Relaxed structures from a DFT study of these cases:
- an O vacancy with 2 N in place of 2 O beside it near the interface of amorphous HfO2 on amorphous InGaZn4O7
- an O vacancy near the interface of amorphous HfO2 on amorphous InGaZn4O7

They can include metastable forms and reference structures, such as a clean host or a free molecule. Learned potentials proposed many of the starting structures, and made any amorphous part.

A periodic cell (Ga11Hf40In11N2O154Zn44, charge +2), relaxed in r2SCAN:
262
Lattice="11 0 0 0 11 0 0 0 26.5684" pbc="T T T"
O 4.383 8.528 0.182
O 10.947 7.058 0.514
O 2.959 6.409 0.645
O 9.723 9.441 0.819
In 1.419 2.465 0.861
O 6.74 8.928 0.976
Zn 7.331 7.075 1.104
Zn 0.163 10.728 1.054
O 6.169 5.513 1.288
Zn 5.878 1.76 1.475
O 1.255 4.437 1.494
Zn 2.85 8.304 1.472
O 1.861 9.908 1.489
O 5.136 10.947 1.523
In 7.998 10.467 1.563
O 10.832 1.52 2.029
Zn 4.43 5.982 1.988
Zn 3.294 0.025 2.192
O 7.809 1.422 2.211
Zn 10.177 7.884 2.158
O 2.59 1.828 2.496
O 5.375 3.222 2.593
Zn 5.518 9.125 2.576
O 8.877 4.12 2.681
Zn 6.902 4.354 2.701
Ga 9.276 2.354 2.759
O 8.424 7.248 2.767
O 4.217 7.773 2.909
Zn 1.461 5.176 3.23
O 3.444 5.395 3.609
O 0.108 6.544 3.649
O 7.029 9.981 3.598
Zn 0.953 1.83 3.745
In 3.707 3.19 3.755
O 10.221 9.21 3.905
O 3.963 10.59 4.045
In 9.029 5.717 4.128
Zn 8.194 8.681 4.404
Zn 5.761 0.213 4.463
O 9.918 1.916 4.514
O 1.685 3.513 4.46
O 7.068 4.905 4.62
Ga 3.568 7.041 4.631
O 2.167 8.41 4.61
Zn 10.091 10.975 4.715
Ga 0.378 8.004 4.772
O 5.017 2.054 5.063
O 1.217 0.34 5.186
Ga 2.703 10.085 5.22
Zn 6.34 3.384 5.473
O 8.272 7.241 5.666
O 5.007 7.4 5.771
Zn 1.001 4.698 5.902
O 10.014 5.008 5.892
Zn 9.519 3.105 6.114
O 2.33 6.121 6.127
Zn 6.516 6.171 6.088
O 8.892 10.506 6.154
O 5.966 10.849 6.468
O 0.084 8.038 6.599
Ga 1.122 1.419 6.727
Zn 4.66 1.372 6.83
O 7.732 2.47 6.779
O 5.319 4.474 6.868
Zn 5.272 8.989 6.854
Ga 7.647 0.549 6.998
O 0.393 3.07 7.006
O 3.242 9.578 6.953
Zn 3.695 5.355 7.297
O 2.822 1.229 7.442
In 9.44 6.64 7.353
Zn 10.184 9.706 7.388
Zn 1.95 7.778 7.475
O 0.074 0.445 7.898
O 7.539 5.637 7.919
In 6.59 3.708 8.431
Ga 2.591 10.62 8.537
O 5.204 2.084 8.587
O 3.441 6.935 8.557
O 6.12 8.43 8.647
O 9.341 8.5 8.719
O 7.63 0.304 8.807
Zn 0.596 4.039 8.76
O 10.629 5.7 8.841
O 2.57 4.212 8.86
O 1.493 9.174 8.919
Zn 3.294 2.446 9.248
Zn 4.282 8.446 9.489
Zn 5.742 0.542 9.621
Ga 0.19 1.22 9.633
In 6.676 6.559 9.607
O 4.112 10.378 9.706
O 1.992 0.933 9.897
In 7.712 9.407 9.881
O 5.354 4.962 10.037
O 10.729 2.922 10.131
In 3.323 5.656 10.23
In 10.895 9.087 10.234
O 10.018 0.108 10.454
O 7.374 3.117 10.466
Zn 8.246 1.351 10.616
Ga 10.218 6.077 10.589
O 8.358 6.038 10.743
O 0.634 7.252 11.006
O 3.991 2.196 11.142
O 3.741 7.56 11.241
O 6.863 10.971 11.161
Zn 5.578 3.349 11.321
O 6.601 7.91 11.29
O 9.126 8.933 11.448
In 3.275 0.171 11.634
Zn 8.298 4.366 11.761
Zn 2.099 8.281 12.027
Zn 10.483 3.059 12.122
O 2.688 4.956 12.1
O 1.488 10.096 12.072
Zn 9.566 10.659 12.344
Zn 2.703 2.979 12.387
N 10.255 5.189 12.361
Ga 5.147 8 12.41
Zn 8.265 7.508 12.485
O 9.106 1.575 12.583
Zn 1.051 5.795 12.679
O 4.599 9.738 12.767
O 1.002 2.262 12.936
Zn 6.402 10.57 12.991
O 5.16 3.832 13.158
N 9.571 6.187 13.406
O 3.46 0.96 13.66
O 6.389 1.403 13.745
O 8.046 3.922 13.671
O 5.45 6.718 13.72
O 1.664 7.366 13.674
Zn 3.787 5.271 13.758
O 7.261 8.996 13.931
O 10.151 9.739 13.934
Zn 0.939 10.745 13.872
Ga 8.083 2.087 14.067
Zn 6.422 4.933 14.058
Zn 10.629 7.748 14.203
O 2.961 3.419 14.488
Hf 4.737 2.256 14.605
Zn 3.929 10.345 14.733
Hf 1.09 2.734 14.947
O 10.6 3.965 15.069
O 2.016 9.782 15.212
Hf 9.143 5.292 15.412
O 4.412 8.564 15.38
Hf 8.662 9.785 15.389
O 0.659 0.913 15.532
O 3.197 5.888 15.515
Hf 6.235 7.747 15.548
O 8.526 0.981 15.558
Hf 2.432 7.767 15.593
O 7.073 5.803 15.66
O 8.825 7.686 15.718
O 5.137 3.77 16.014
O 0.507 7.37 16.04
O 4.887 0.769 16.054
O 8.123 3.646 16.292
O 6.844 9.553 16.494
O 10.16 9.664 16.636
O 1.803 3.283 16.837
Hf 3.373 4.514 16.968
Hf 1.106 10.434 17.023
O 5.358 6.788 17.212
Hf 8.851 2.065 17.395
Hf 6.562 4.702 17.441
O 9.637 5.761 17.407
O 2.522 8.673 17.502
Hf 5.917 0.026 17.553
Hf 10.231 7.707 17.555
O 2.166 0.744 18.013
O 10.485 0.821 18.052
O 10.206 3.299 18.34
O 2.875 6.011 18.265
O 7.785 0.514 18.367
O 4.848 4.183 18.446
Hf 1.01 2.266 18.517
Hf 4.06 7.696 18.468
O 7.545 3.162 18.617
O 4.841 9.772 18.638
O 8.651 8.56 18.679
O 0.209 9.373 18.721
O 7.462 5.855 18.89
O 5.284 1.441 19.147
O 2.32 3.688 19.306
Hf 9.181 4.827 19.34
O 0.46 6.936 19.317
Hf 9.483 10.431 19.426
O 5.591 7.49 19.856
Hf 4.195 3.173 20.081
Hf 1.8 5.539 20.093
Hf 7.651 7.654 20.195
Hf 4.406 10.857 20.348
Hf 7.214 1.964 20.443
O 2.925 7.492 20.405
Hf 1.125 8.669 20.361
O 2.468 10.21 20.395
O 9.085 1.147 20.548
O 0.788 1.878 20.499
O 10.907 4.603 20.657
O 8.539 3.649 20.878
O 9.007 6.373 20.874
O 8.589 9.392 21.028
O 10.971 10.303 21.032
O 3.462 1.5 21.124
O 5.873 3.38 21.114
O 6.29 0.253 21.181
O 3.599 4.937 21.152
Hf 10.206 2.625 21.52
Hf 4.752 7.362 21.695
Hf 1.68 0.543 21.818
O 4.617 9.448 21.848
O 10.994 7.927 22.039
O 6.736 8.071 22.144
O 1.417 5.906 22.239
Hf 10.195 5.821 22.454
O 5.84 5.864 22.583
O 7.562 2.214 22.672
Hf 9.843 9.73 22.738
Hf 6.363 10.07 22.833
O 10.9 1.121 22.857
O 1.788 9.63 22.939
O 1.806 3.254 22.966
Hf 6.612 4.005 22.974
Hf 3.028 4.684 23.129
O 10.335 3.847 23.162
O 3.545 7.16 23.313
O 8.3 5.4 23.447
Hf 1.52 7.64 23.487
O 8.223 10.723 23.461
O 4.669 3.468 23.65
O 8.885 8.12 23.694
O 2.356 0.953 23.77
Hf 7.121 7.037 24.044
O 5.666 0.488 24.181
Hf 0.596 2.4 24.453
O 10.952 6.615 24.456
O 5.925 8.765 24.525
Hf 7.777 1.392 24.626
O 10.837 9.545 24.608
Hf 4.055 1.872 24.876
Zn 9.193 4.035 24.899
O 2.453 5.632 24.852
O 9.578 1.969 24.994
O 7.256 3.483 24.953
Hf 1.865 10.372 24.985
O 5.605 6.015 25.194
O 2.19 8.359 25.272
Hf 3.938 7.1 25.469
O 2.417 2.844 25.625
Hf 9.859 8.039 25.611
O 0.009 3.999 25.738
O 3.659 10.986 25.763
O 8.152 7.033 25.882
O 0.819 0.804 26.025
Hf 5.516 10.099 26.135
O 7.289 0.235 26.241
Zn 5.954 4.343 26.244
O 5.184 2.526 26.355
Hf 1.102 5.576 26.412

A periodic cell (Ga11Hf40In11N2O154Zn44, charge +2), relaxed in r2SCAN:
262
Lattice="11 0 0 0 11 0 0 0 26.5684" pbc="T T T"
O 4.388 8.559 0.204
O 10.943 7.088 0.529
O 2.953 6.447 0.674
O 9.724 9.473 0.829
In 1.411 2.496 0.867
O 6.745 8.963 0.989
Zn 7.327 7.106 1.119
Zn 0.168 10.756 1.069
O 6.166 5.541 1.294
Zn 5.869 1.796 1.486
O 1.251 4.466 1.511
Zn 2.851 8.336 1.495
O 1.864 9.94 1.514
O 5.136 10.982 1.526
In 8.002 10.506 1.569
O 10.829 1.55 2.041
Zn 4.432 6.015 2.006
Zn 3.296 0.064 2.204
O 7.806 1.461 2.21
Zn 10.175 7.917 2.169
O 2.587 1.865 2.505
O 5.375 3.257 2.608
Zn 5.521 9.162 2.588
O 8.876 4.157 2.691
Zn 6.902 4.389 2.71
Ga 9.274 2.39 2.765
O 8.421 7.284 2.779
O 4.225 7.806 2.928
Zn 1.46 5.211 3.243
O 3.442 5.43 3.625
O 7.031 10.022 3.606
O 0.107 6.58 3.661
Zn 0.951 1.868 3.752
In 3.703 3.225 3.765
O 10.222 9.246 3.914
In 9.027 5.754 4.137
O 3.966 10.626 4.054
Zn 8.193 8.72 4.413
Zn 5.762 0.252 4.473
O 9.915 1.954 4.522
O 1.683 3.548 4.476
O 7.066 4.944 4.629
Ga 3.569 7.077 4.646
O 2.168 8.446 4.617
Zn 10.092 0.013 4.719
Ga 0.379 8.041 4.782
O 5.016 2.091 5.071
O 1.216 0.377 5.193
Ga 2.702 10.123 5.226
Zn 6.336 3.424 5.481
O 8.27 7.28 5.674
O 5.004 7.436 5.787
Zn 1 4.737 5.915
O 10.014 5.046 5.901
Zn 9.518 3.143 6.122
O 2.328 6.16 6.143
Zn 6.514 6.209 6.098
O 8.889 10.546 6.156
O 5.965 10.888 6.476
O 0.084 8.078 6.608
Ga 1.121 1.46 6.733
Zn 4.66 1.411 6.837
O 7.731 2.51 6.786
O 5.316 4.513 6.877
Zn 5.27 9.03 6.865
Ga 7.647 0.59 7.002
O 0.391 3.109 7.02
O 3.24 9.617 6.959
Zn 3.695 5.396 7.314
O 2.821 1.27 7.448
In 9.437 6.679 7.36
Zn 10.181 9.746 7.389
Zn 1.95 7.815 7.488
O 0.072 0.485 7.903
O 7.536 5.677 7.927
In 6.59 3.749 8.439
Ga 2.593 10.659 8.539
O 5.204 2.125 8.591
O 3.439 6.973 8.577
O 6.118 8.471 8.653
O 9.336 8.542 8.722
O 7.634 0.346 8.81
Zn 0.596 4.082 8.773
O 10.627 5.741 8.846
O 2.569 4.255 8.875
O 1.495 9.215 8.928
Zn 3.294 2.489 9.254
Zn 4.283 8.483 9.507
Zn 5.742 0.586 9.625
Ga 0.192 1.263 9.636
In 6.668 6.6 9.614
O 4.114 10.417 9.708
O 1.993 0.971 9.901
In 7.707 9.448 9.885
O 5.352 5 10.049
O 10.742 2.963 10.152
In 10.886 9.129 10.229
In 3.321 5.692 10.252
O 10.019 0.153 10.457
O 7.378 3.16 10.475
Zn 8.254 1.395 10.616
Ga 10.214 6.127 10.592
O 8.353 6.087 10.746
O 0.629 7.301 11.009
O 3.993 2.236 11.142
O 6.867 0.019 11.161
Zn 5.581 3.388 11.33
O 3.738 7.597 11.261
O 6.588 7.956 11.294
O 9.123 8.979 11.451
In 3.273 0.212 11.631
Zn 8.303 4.413 11.765
Zn 2.09 8.332 12.025
Zn 10.507 3.103 12.145
O 2.686 4.981 12.127
O 1.485 10.15 12.092
Zn 9.577 10.7 12.347
Zn 2.727 3.005 12.423
N 10.249 5.238 12.356
Ga 5.144 8.043 12.433
Zn 8.25 7.558 12.488
O 9.121 1.621 12.587
Zn 1.047 5.825 12.698
O 4.593 9.791 12.76
O 1.021 2.318 12.989
Zn 6.399 10.609 12.981
O 5.138 3.86 13.165
N 9.569 6.244 13.397
O 3.459 1.034 13.65
O 6.392 1.44 13.742
O 8.042 3.965 13.678
O 5.453 6.738 13.725
O 1.665 7.409 13.67
Zn 3.789 5.332 13.765
O 7.252 9.028 13.91
Zn 0.934 10.823 13.887
O 10.149 9.792 13.951
Ga 8.084 2.127 14.057
Zn 6.396 4.935 14.114
Zn 10.641 7.81 14.17
Hf 4.749 2.285 14.624
O 2.98 3.473 14.598
Zn 3.933 10.408 14.731
Hf 1.1 2.796 15.003
O 10.652 4.07 15.033
O 2.023 9.874 15.231
O 4.411 8.609 15.32
Hf 9.139 5.332 15.383
Hf 8.617 9.84 15.371
O 3.189 5.956 15.521
O 0.609 0.976 15.568
O 8.501 1.019 15.55
Hf 2.451 7.846 15.583
Hf 6.224 7.763 15.564
O 7.075 5.822 15.692
O 8.795 7.738 15.724
O 5.181 3.81 16.008
O 0.501 7.546 16.016
O 4.877 0.795 16.061
O 8.187 3.683 16.295
O 6.81 9.581 16.477
O 10.064 9.762 16.679
O 1.799 3.332 16.911
Hf 3.39 4.546 16.933
Hf 1.06 10.479 17.029
O 5.331 6.848 17.207
O 9.699 5.803 17.342
Hf 8.834 2.07 17.388
Hf 6.6 4.65 17.472
Hf 10.174 7.774 17.495
O 2.543 8.679 17.506
Hf 5.893 0.037 17.578
O 2.12 0.762 18.04
O 10.465 0.841 18.103
O 10.189 3.342 18.309
O 2.863 5.992 18.295
O 7.78 0.432 18.37
O 7.32 2.939 18.45
O 4.824 4.188 18.45
Hf 4.04 7.69 18.488
Hf 0.972 2.29 18.574
O 8.614 8.527 18.695
O 0.192 9.336 18.697
O 4.843 9.763 18.672
O 7.556 5.785 18.89
O 5.222 1.424 19.157
Hf 9.441 5.028 19.321
O 0.342 6.839 19.335
O 2.285 3.672 19.425
Hf 9.435 10.418 19.409
O 5.587 7.43 19.87
Hf 4.183 3.181 20.098
Hf 1.813 5.537 20.144
Hf 7.64 7.634 20.229
Hf 7.193 1.965 20.35
O 2.883 7.499 20.419
Hf 1.088 8.665 20.354
O 2.427 10.207 20.408
Hf 4.366 10.86 20.368
O 0.673 1.899 20.547
O 9.017 1.085 20.559
O 8.567 3.644 20.576
O 10.934 4.608 20.753
O 9.002 6.393 20.962
O 8.567 9.374 21.036
O 10.951 10.296 21.02
O 3.408 1.511 21.123
O 5.879 3.336 21.144
O 6.244 0.312 21.217
O 3.632 4.979 21.185
Hf 10.045 2.626 21.557
Hf 4.747 7.338 21.707
Hf 1.623 0.568 21.816
O 4.612 9.434 21.837
O 0.003 7.943 22.051
O 6.717 8.073 22.164
O 1.437 5.931 22.282
Hf 10.211 5.841 22.519
O 7.807 2.355 22.624
O 5.865 5.859 22.601
Hf 9.838 9.755 22.738
Hf 6.347 10.086 22.827
O 10.854 1.095 22.893
O 1.809 3.288 22.997
Hf 6.609 4.006 22.986
O 1.784 9.658 22.956
O 10.317 3.851 23.185
Hf 3.032 4.706 23.166
O 3.559 7.183 23.341
O 8.209 10.75 23.44
O 8.304 5.405 23.495
Hf 1.534 7.677 23.498
O 4.673 3.478 23.657
O 8.883 8.14 23.708
O 2.327 0.984 23.772
Hf 7.123 7.055 24.062
O 5.685 0.548 24.158
Hf 0.59 2.415 24.453
O 10.963 6.643 24.476
O 5.93 8.8 24.54
Hf 7.803 1.401 24.62
O 10.831 9.566 24.614
Hf 4.047 1.891 24.882
Zn 9.18 4.041 24.922
O 2.468 5.651 24.889
O 7.224 3.465 24.953
Hf 1.856 10.399 24.988
O 9.58 1.99 25.051
O 5.602 6.04 25.211
O 2.192 8.387 25.288
Hf 3.937 7.128 25.496
O 2.41 2.861 25.632
Hf 9.858 8.069 25.626
O 3.67 10.998 25.742
O 0.011 4.024 25.751
O 8.15 7.064 25.9
O 0.822 0.824 26.042
Hf 5.524 10.123 26.145
O 7.3 0.259 26.235
Zn 5.935 4.36 26.253
O 5.15 2.555 26.376
Hf 1.098 5.602 26.43

A periodic cell (Ga11Hf40In11N2O154Zn44, charge +2), relaxed in r2SCAN:
262
Lattice="11 0 0 0 11 0 0 0 26.5684" pbc="T T T"
O 4.37 8.549 0.178
O 10.937 7.076 0.525
O 2.949 6.422 0.65
O 9.711 9.461 0.829
In 1.409 2.473 0.88
O 6.732 8.948 0.978
Zn 7.328 7.094 1.124
Zn 0.153 10.744 1.073
O 6.162 5.534 1.302
Zn 5.865 1.782 1.482
O 1.248 4.447 1.505
Zn 2.845 8.325 1.477
O 1.857 9.931 1.492
O 5.127 10.968 1.541
In 7.988 10.486 1.58
O 10.821 1.532 2.048
Zn 4.417 5.994 1.998
Zn 3.285 0.042 2.215
O 7.79 1.436 2.248
Zn 10.168 7.9 2.175
O 2.573 1.845 2.523
O 5.347 3.256 2.581
Zn 5.523 9.133 2.589
O 8.87 4.127 2.702
Zn 6.893 4.367 2.716
Ga 9.267 2.36 2.791
O 8.418 7.262 2.782
O 4.209 7.792 2.901
Zn 1.435 5.18 3.247
O 3.418 5.425 3.63
O 7.028 9.987 3.61
O 0.099 6.553 3.656
Zn 0.943 1.854 3.779
In 3.695 3.22 3.768
O 10.23 9.216 3.912
In 9.025 5.728 4.147
O 3.958 10.606 4.066
Zn 5.763 0.264 4.428
Zn 8.206 8.708 4.45
O 9.926 1.92 4.542
O 1.68 3.543 4.49
O 7.062 4.913 4.63
Ga 3.575 7.064 4.632
O 2.164 8.407 4.61
Ga 0.373 8.003 4.788
Zn 10.116 10.973 4.754
O 5.005 2.095 5.064
O 1.214 0.348 5.221
Ga 2.694 10.084 5.233
Zn 6.34 3.405 5.506
O 8.276 7.236 5.682
O 5.025 7.414 5.726
O 10.041 5.023 5.904
Zn 1.032 4.723 5.963
Zn 9.543 3.128 6.145
Zn 6.521 6.184 6.103
O 8.921 10.458 6.177
O 2.361 6.151 6.255
O 5.993 10.902 6.423
O 0.087 8.012 6.608
Zn 5.349 9.034 6.72
Ga 1.113 1.429 6.772
Zn 4.649 1.367 6.815
O 7.75 2.474 6.775
O 5.337 4.524 6.905
O 3.259 9.548 6.947
Ga 7.687 0.55 6.981
O 0.416 3.095 7.049
Zn 3.694 5.336 7.421
In 9.463 6.645 7.369
O 2.819 1.202 7.462
Zn 2.002 7.779 7.534
Zn 10.248 9.684 7.452
O 0.016 0.485 7.919
O 7.601 5.572 7.935
O 6.339 8.412 8.333
In 6.605 3.682 8.445
Ga 2.604 10.566 8.528
O 5.2 2.085 8.563
O 7.669 0.326 8.791
Zn 0.596 4.029 8.842
O 3.519 6.999 8.788
O 9.407 8.474 8.781
O 2.586 4.228 8.87
O 10.532 5.636 8.915
O 1.403 9.191 8.864
Zn 3.291 2.44 9.248
Zn 4.618 8.483 9.402
In 6.662 6.533 9.525
Zn 5.758 0.571 9.602
O 4.148 10.344 9.643
Ga 0.18 1.154 9.678
In 7.718 9.393 9.807
O 1.997 0.884 9.909
O 5.359 4.92 10.036
O 10.734 2.857 10.178
In 3.349 5.609 10.356
In 10.921 9.07 10.361
O 10.023 0.038 10.535
O 7.365 3.124 10.495
Zn 8.249 1.358 10.618
Ga 10.104 6.095 10.631
O 6.035 8.086 10.825
O 8.221 6.167 10.881
O 4.003 2.147 11.128
O 0.581 7.207 11.072
O 6.864 10.986 11.112
Zn 5.548 3.346 11.36
O 8.961 8.849 11.493
In 3.296 0.085 11.569
Zn 8.248 4.37 11.782
O 2.366 4.663 11.953
O 1.536 9.93 11.986
O 3.702 6.966 12.062
Zn 10.455 2.97 12.156
Zn 2.145 8.149 12.177
Zn 2.566 2.744 12.344
N 10.147 5.104 12.357
Zn 9.345 10.576 12.392
Ga 5.191 7.993 12.477
O 9.012 1.553 12.606
Zn 8.232 7.424 12.639
Zn 0.933 5.752 12.656
O 4.612 9.746 12.663
Zn 6.346 10.719 12.942
O 0.889 1.966 12.977
O 5.046 3.979 13.157
N 9.582 6.104 13.472
O 6.38 6.986 13.498
O 3.442 0.925 13.596
Zn 3.489 5.194 13.575
O 6.312 1.554 13.684
O 7.951 3.971 13.709
O 1.504 7.247 13.765
Zn 0.957 10.772 13.77
O 7.339 9.388 13.944
O 10.196 9.771 13.941
Zn 6.331 5.045 14.032
Ga 8.024 2.147 14.083
Zn 10.584 7.748 14.303
O 2.843 3.349 14.384
Hf 4.654 2.278 14.591
Zn 3.97 10.292 14.65
Hf 1.019 2.652 14.954
O 4.507 8.399 15.005
O 10.464 3.801 15.078
O 2.068 9.743 15.104
Hf 9.075 5.222 15.391
O 3.237 5.823 15.422
Hf 8.696 9.929 15.391
Hf 2.513 7.734 15.544
Hf 6.403 7.805 15.547
O 0.674 0.847 15.586
O 8.503 1.047 15.567
O 8.738 7.75 15.635
O 7.025 5.787 15.716
O 4.865 0.726 15.988
O 5.046 3.717 16.049
O 0.588 7.478 16.15
O 8.032 3.616 16.313
O 6.864 9.597 16.539
O 10.176 9.659 16.668
O 1.781 3.262 16.796
Hf 3.33 4.524 16.98
Hf 1.162 10.362 16.972
O 5.346 6.956 17.163
Hf 8.836 2.087 17.428
O 9.625 5.779 17.359
O 2.678 8.736 17.389
Hf 5.899 0.065 17.544
Hf 6.543 4.693 17.46
Hf 10.243 7.711 17.588
O 2.15 0.709 18.004
O 10.451 0.841 18.078
O 2.854 6.071 18.221
O 10.206 3.325 18.342
O 7.763 0.554 18.379
Hf 1.005 2.241 18.493
O 4.823 4.258 18.461
Hf 4.084 7.732 18.474
O 7.554 3.208 18.661
O 8.674 8.591 18.706
O 0.267 9.385 18.729
O 4.864 9.807 18.661
O 7.454 5.882 18.861
O 5.263 1.483 19.139
O 2.318 3.718 19.236
Hf 9.157 4.837 19.335
O 0.444 6.958 19.324
Hf 9.507 10.457 19.426
O 5.596 7.503 19.876
Hf 4.184 3.199 20.079
Hf 1.79 5.557 20.076
Hf 7.65 7.693 20.21
O 2.912 7.506 20.414
Hf 1.123 8.69 20.399
O 2.471 10.228 20.413
Hf 4.404 10.891 20.356
O 0.805 1.899 20.486
Hf 7.214 1.994 20.479
O 9.087 1.18 20.558
O 10.907 4.625 20.648
O 8.548 3.68 20.906
O 8.994 6.391 20.863
O 8.57 9.431 21.047
O 10.962 10.326 21.036
O 3.454 1.532 21.13
O 5.863 3.425 21.108
O 3.557 4.933 21.148
O 6.278 0.288 21.191
Hf 10.227 2.654 21.513
Hf 4.741 7.405 21.711
Hf 1.68 0.566 21.826
O 4.615 9.482 21.86
O 10.963 7.948 22.054
O 1.397 5.93 22.236
O 6.73 8.096 22.157
Hf 10.18 5.835 22.448
O 5.81 5.895 22.593
O 7.516 2.243 22.682
Hf 9.83 9.764 22.752
Hf 6.37 10.096 22.842
O 10.896 1.145 22.855
O 1.77 9.643 22.937
O 1.783 3.268 22.972
Hf 6.585 4.042 22.982
Hf 3.001 4.705 23.13
O 10.322 3.87 23.163
O 3.523 7.18 23.319
O 8.284 5.436 23.441
Hf 1.495 7.655 23.502
O 8.218 10.771 23.473
O 4.646 3.495 23.655
O 8.855 8.175 23.724
O 2.351 0.967 23.776
Hf 7.109 7.066 24.063
O 5.657 0.51 24.192
Hf 0.577 2.419 24.466
O 10.923 6.636 24.459
O 5.92 8.797 24.53
Hf 7.752 1.428 24.642
O 10.832 9.565 24.618
Hf 4.043 1.894 24.885
Zn 9.181 4.068 24.898
O 2.424 5.654 24.853
O 9.561 1.995 24.992
O 7.246 3.523 24.959
Hf 1.855 10.391 24.995
O 5.591 6.039 25.204
O 2.175 8.38 25.28
Hf 3.919 7.116 25.476
O 2.402 2.86 25.638
Hf 9.844 8.064 25.626
O 10.992 4.021 25.743
O 3.648 0.011 25.776
O 8.143 7.044 25.896
O 0.803 0.821 26.033
Hf 5.506 10.122 26.146
O 7.276 0.269 26.26
Zn 5.948 4.37 26.261
O 5.184 2.547 26.354
Hf 1.088 5.59 26.428
